Relaxed structures: ZrNBr on CdPSe3

In the stack, the two sheets are strained by up to about 3% to share a cell.

The stack (Br26Cd8N26P8Se24Zr26), relaxed in r2SCAN+rVV10:
118
Lattice="13.0928 0 0 -6.5464 11.3387 0 0 0 27.6491" pbc="T T F"
Se -1.016 1.947 7.004
Se 5.531 1.947 7.004
Se 2.095 3.816 7.004
Se 8.641 3.816 7.004
Se -1.08 5.576 7.003
Se 5.467 5.575 7.003
Se -4.288 7.617 7.004
Se 2.257 7.616 7.003
Se -1.177 9.486 7.003
Se 5.368 9.486 7.003
Se -4.353 11.245 7.003
Se 2.194 11.245 7.004
P -0.001 3.78 7.644
P 6.547 3.78 7.644
P -3.272 9.45 7.643
P 3.273 9.448 7.643
Cd 3.274 1.89 8.716
Cd 9.82 1.89 8.716
Cd 0 7.559 8.717
Cd 6.546 7.559 8.715
Cd 0 0.001 8.831
Cd 6.547 0 8.832
Cd -3.274 5.669 8.832
Cd 3.273 5.669 8.833
P -0.002 3.781 9.902
P 6.547 3.779 9.904
P 3.273 9.447 9.902
P -3.271 9.45 9.9
Se 1.076 1.985 10.541
Se 7.625 1.982 10.55
Se -2.099 3.741 10.546
Se 4.45 3.746 10.547
Se 1.013 5.613 10.549
Se 7.567 5.612 10.544
Se 4.356 7.649 10.54
Se -2.189 7.657 10.545
Se -5.366 9.411 10.535
Se 1.179 9.41 10.548
Se -2.259 11.289 10.538
Se 4.287 11.279 10.545
Br 11.392 0.756 14.088
Br 1.826 1.621 14.092
Br 5.348 2.493 14.083
Br 8.872 3.371 14.08
Br -0.693 4.241 14.085
Br 2.829 5.112 14.08
Br 6.348 5.986 14.086
Br -3.219 6.855 14.085
Br 0.309 7.728 14.08
Br 3.832 8.605 14.09
Br 7.356 9.474 14.098
Br -2.209 10.34 14.091
Br 1.318 11.219 14.08
Zr 5.849 0.461 16.066
Zr 9.374 1.333 16.065
Zr -0.193 2.205 16.066
Zr 3.331 3.077 16.065
Zr 6.856 3.949 16.065
Zr -2.712 4.822 16.064
Zr 0.814 5.694 16.064
Zr 4.338 6.566 16.065
Zr 7.863 7.438 16.066
Zr -1.704 8.31 16.065
Zr 1.821 9.184 16.065
Zr 5.347 10.055 16.067
Zr -4.221 10.926 16.068
N 0.31 0.17 16.507
N 3.836 1.043 16.506
N 7.36 1.915 16.506
N 10.885 2.787 16.506
N 1.318 3.659 16.505
N 4.842 4.53 16.506
N 8.366 5.402 16.506
N -1.201 6.275 16.506
N 2.323 7.148 16.506
N 5.849 8.019 16.507
N -3.718 8.89 16.507
N -0.193 9.764 16.506
N 3.332 10.638 16.506
N 5.85 0.461 18.234
N 9.374 1.333 18.235
N -0.194 2.206 18.234
N 3.331 3.077 18.234
N 6.856 3.949 18.234
N -2.712 4.822 18.234
N 0.813 5.694 18.234
N 4.338 6.566 18.234
N 7.863 7.439 18.234
N -1.704 8.311 18.234
N 1.821 9.184 18.234
N 5.346 10.055 18.234
N -4.221 10.926 18.234
Zr 0.31 0.17 18.675
Zr 3.835 1.043 18.675
Zr 7.359 1.915 18.676
Zr 10.885 2.787 18.675
Zr 1.316 3.659 18.676
Zr 4.842 4.531 18.675
Zr 8.367 5.403 18.675
Zr -1.201 6.276 18.676
Zr 2.323 7.148 18.675
Zr 5.849 8.02 18.674
Zr -3.718 8.892 18.676
Zr -0.193 9.764 18.675
Zr 3.332 10.637 18.676
Br 11.388 0.751 20.655
Br 1.821 1.624 20.655
Br 5.346 2.496 20.655
Br 8.871 3.369 20.655
Br -0.698 4.24 20.655
Br 2.828 5.112 20.655
Br 6.353 5.985 20.655
Br -3.215 6.857 20.655
Br 0.31 7.729 20.655
Br 3.835 8.6 20.655
Br 7.36 9.474 20.655
Br -2.208 10.346 20.655
Br 1.317 11.218 20.655
